Relaxed structures: Fm-3m Cu(100) on Pmc21 AlGaN2(010) [wurtzite (10-10)]

10 cells of Cu(100) on 4 of AlGaN2(010), with [011] along [001]; the film is strained by +0.8% and −0.4% in the plane and −0.2% along its normal. The learned potential PET-MAD placed the film on the substrate, for up to three pairs of terminations. DFT then relaxed up to 6 Å on each side of the interface, with the rest of the substrate held and the rest of the film rigid, and the same atoms of each slab alone.

The interface (Al32Cu70Ga32N64), relaxed in r2SCAN+rVV10:
198
Lattice="0 5.0877 0 -12.5658 0 0 0 0 46.08" pbc="T T F"
N -9.424 1.965 6.883
N -6.283 1.965 6.883
N -3.141 1.965 6.883
N 0 1.965 6.883
Ga -9.425 0.17 7.097
Ga -6.283 0.17 7.097
Ga -3.142 0.17 7.097
Ga 0 0.17 7.097
Al -10.994 2.531 7.646
Al -7.853 2.531 7.646
Al -4.711 2.531 7.646
Al -1.57 2.531 7.646
N -10.995 4.422 7.752
N -7.853 4.422 7.752
N -4.712 4.422 7.752
N -1.57 4.422 7.752
N -10.995 1.895 9.488
N -7.854 1.895 9.488
N -4.713 1.895 9.488
N -1.571 1.895 9.488
Al -10.995 0.012 9.572
Al -7.854 0.012 9.572
Al -4.712 0.012 9.572
Al -1.571 0.012 9.572
Ga -9.425 2.53 10.415
Ga -6.283 2.53 10.415
Ga -3.142 2.53 10.415
Ga -0.001 2.53 10.415
N -9.425 4.499 10.397
N -6.283 4.499 10.397
N -3.142 4.499 10.397
N 0 4.499 10.397
Ga -9.424 0.002 12.255
Ga -6.283 0.002 12.255
Ga -3.142 0.002 12.255
Ga 0 0.002 12.255
N -9.424 1.963 12.284
N -6.283 1.963 12.284
N -3.142 1.963 12.284
N 0 1.963 12.284
Al -10.995 2.544 13.156
Al -7.854 2.544 13.156
Al -4.712 2.544 13.156
Al -1.571 2.544 13.156
N -10.995 4.433 13.193
N -7.854 4.433 13.193
N -4.712 4.433 13.193
N -1.571 4.433 13.193
N -10.995 1.889 14.921
N -7.854 1.889 14.921
N -4.712 1.889 14.921
N -1.571 1.889 14.921
Al -10.995 0 14.958
Al -7.854 0 14.958
Al -4.712 0 14.958
Al -1.571 0 14.958
N -9.424 4.507 15.83
N -6.283 4.507 15.83
N -3.142 4.507 15.83
N 0 4.507 15.83
Ga -9.424 2.546 15.859
Ga -6.283 2.546 15.859
Ga -3.142 2.546 15.859
Ga 0 2.546 15.859
Ga -9.424 0.002 17.69
Ga -6.283 0.002 17.69
Ga -3.142 0.002 17.69
Ga 0 0.002 17.69
N -9.424 1.963 17.719
N -6.283 1.963 17.719
N -3.142 1.963 17.719
N 0 1.963 17.719
Al -10.995 2.544 18.591
Al -7.854 2.544 18.591
Al -4.712 2.544 18.591
Al -1.571 2.544 18.591
N -10.995 4.433 18.628
N -7.854 4.433 18.628
N -4.712 4.433 18.628
N -1.571 4.433 18.628
Al -10.995 0 20.393
Al -7.854 0 20.393
Al -4.712 0 20.393
Al -1.571 0 20.393
N -10.995 1.889 20.356
N -7.854 1.889 20.356
N -4.712 1.889 20.356
N -1.571 1.889 20.356
Ga -9.424 2.546 21.295
Ga -6.283 2.546 21.295
Ga -3.142 2.546 21.295
Ga 0 2.546 21.295
N -9.424 4.507 21.265
N -6.283 4.507 21.265
N -3.142 4.507 21.265
N 0 4.507 21.265
N -9.424 1.952 23.148
N -6.274 1.951 23.148
N -3.142 1.95 23.146
N -0.009 1.951 23.148
Ga -9.424 5.08 23.122
Ga -6.276 5.079 23.126
Ga -3.141 5.08 23.125
Ga -0.007 5.079 23.126
Al -11.001 2.538 23.999
Al -7.848 2.538 23.999
Al -4.706 2.537 24.009
Al -1.577 2.537 24.009
N -11 4.423 24.042
N -7.849 4.423 24.042
N -4.703 4.422 24.07
N -1.579 4.422 24.07
N -11.006 1.846 25.763
N -7.842 1.846 25.763
N -4.697 1.846 25.775
N -1.586 1.846 25.775
Al -10.998 5.051 25.833
Al -7.851 5.051 25.833
Al -4.704 5.05 25.859
Al -1.579 5.05 25.859
Ga -9.424 2.533 26.634
N -9.424 4.444 26.618
Ga -6.265 2.523 26.679
Ga -3.142 2.513 26.736
Ga -0.017 2.523 26.678
N -12.563 4.443 26.654
N -6.286 4.443 26.655
N -3.142 4.451 26.753
Cu -12.051 4.401 28.591
Cu -9.427 4.39 28.59
Cu -6.805 4.402 28.591
Cu -4.341 4.429 28.609
Cu -1.951 4.429 28.609
Cu -4.421 1.864 28.796
Cu -1.869 1.864 28.797
Cu -11.927 1.815 28.887
Cu -9.428 1.8 28.921
Cu -6.929 1.817 28.886
Cu -10.698 0.49 30.512
Cu -8.159 0.49 30.512
Cu -5.635 0.527 30.5
Cu -0.655 0.527 30.5
Cu -3.146 0.559 30.492
Cu -3.145 3.145 30.48
Cu -10.691 3.159 30.488
Cu -8.166 3.159 30.488
Cu -5.648 3.152 30.486
Cu -0.643 3.152 30.487
Cu -11.946 1.833 32.241
Cu -9.428 1.829 32.235
Cu -6.91 1.833 32.241
Cu -4.399 1.84 32.255
Cu -1.892 1.84 32.255
Cu -11.952 4.369 32.287
Cu -9.428 4.365 32.291
Cu -6.905 4.369 32.287
Cu -4.394 4.376 32.275
Cu -1.896 4.376 32.275
Cu -10.685 0.558 34.033
Cu -8.172 0.558 34.033
Cu -5.659 0.558 34.033
Cu -3.145 0.558 34.033
Cu -0.632 0.558 34.033
Cu -10.685 3.102 34.033
Cu -8.172 3.102 34.033
Cu -5.659 3.102 34.033
Cu -3.145 3.102 34.033
Cu -0.632 3.102 34.033
Cu -11.941 1.831 35.782
Cu -9.428 1.831 35.782
Cu -6.915 1.831 35.782
Cu -4.401 1.831 35.782
Cu -1.888 1.831 35.782
Cu -11.941 4.375 35.782
Cu -9.428 4.375 35.782
Cu -6.915 4.375 35.782
Cu -4.401 4.375 35.782
Cu -1.888 4.375 35.782
Cu -10.685 0.557 37.556
Cu -8.172 0.557 37.556
Cu -5.659 0.557 37.556
Cu -3.146 0.557 37.556
Cu -0.633 0.557 37.556
Cu -10.685 3.101 37.556
Cu -8.172 3.101 37.556
Cu -5.659 3.101 37.556
Cu -3.146 3.101 37.556
Cu -0.633 3.101 37.556
Cu -11.941 1.829 39.269
Cu -9.428 1.829 39.269
Cu -6.915 1.829 39.269
Cu -4.402 1.829 39.269
Cu -1.889 1.829 39.269
Cu -11.941 4.373 39.269
Cu -9.428 4.373 39.269
Cu -6.915 4.373 39.269
Cu -4.402 4.373 39.269
Cu -1.889 4.373 39.269

The strained slab of Fm-3m Cu(100) alone (Cu70), relaxed in r2SCAN+rVV10:
70
Lattice="0 5.0877 0 -12.5658 0 0 0 0 24" pbc="T T F"
Cu -11.941 1.779 6.747
Cu -9.428 1.782 6.747
Cu -6.915 1.78 6.747
Cu -4.401 1.783 6.747
Cu -1.889 1.781 6.747
Cu -11.94 4.324 6.747
Cu -9.426 4.326 6.747
Cu -6.913 4.325 6.747
Cu -4.4 4.327 6.747
Cu -1.887 4.325 6.747
Cu -10.684 0.508 8.464
Cu -8.171 0.509 8.464
Cu -5.657 0.51 8.464
Cu -3.144 0.51 8.464
Cu -0.631 0.509 8.463
Cu -10.684 3.053 8.463
Cu -8.171 3.053 8.464
Cu -5.657 3.053 8.463
Cu -3.144 3.054 8.463
Cu -0.631 3.052 8.463
Cu -11.941 1.781 10.235
Cu -9.428 1.782 10.235
Cu -6.914 1.782 10.235
Cu -4.401 1.782 10.235
Cu -1.888 1.782 10.235
Cu -11.94 4.325 10.235
Cu -9.427 4.325 10.235
Cu -6.914 4.325 10.235
Cu -4.401 4.325 10.235
Cu -1.887 4.326 10.235
Cu -10.684 0.509 12.001
Cu -8.17 0.509 12.001
Cu -5.657 0.509 12.001
Cu -3.144 0.509 12.001
Cu -0.631 0.509 12.001
Cu -10.684 3.053 12.001
Cu -8.17 3.053 12.001
Cu -5.657 3.053 12.001
Cu -3.144 3.053 12.001
Cu -0.631 3.053 12.001
Cu -11.94 1.782 13.75
Cu -9.426 1.782 13.75
Cu -6.913 1.782 13.75
Cu -4.4 1.782 13.75
Cu -1.887 1.782 13.75
Cu -11.94 4.326 13.75
Cu -9.426 4.326 13.75
Cu -6.913 4.326 13.75
Cu -4.4 4.326 13.75
Cu -1.887 4.326 13.75
Cu -10.684 0.508 15.524
Cu -8.171 0.508 15.524
Cu -5.658 0.508 15.524
Cu -3.145 0.508 15.524
Cu -0.632 0.508 15.524
Cu -10.684 3.052 15.524
Cu -8.171 3.052 15.524
Cu -5.658 3.052 15.524
Cu -3.145 3.052 15.524
Cu -0.632 3.052 15.524
Cu -11.94 1.78 17.238
Cu -9.427 1.78 17.238
Cu -6.914 1.78 17.238
Cu -4.401 1.78 17.238
Cu -1.887 1.78 17.238
Cu -11.94 4.324 17.238
Cu -9.427 4.324 17.238
Cu -6.914 4.324 17.238
Cu -4.401 4.324 17.238
Cu -1.887 4.324 17.238
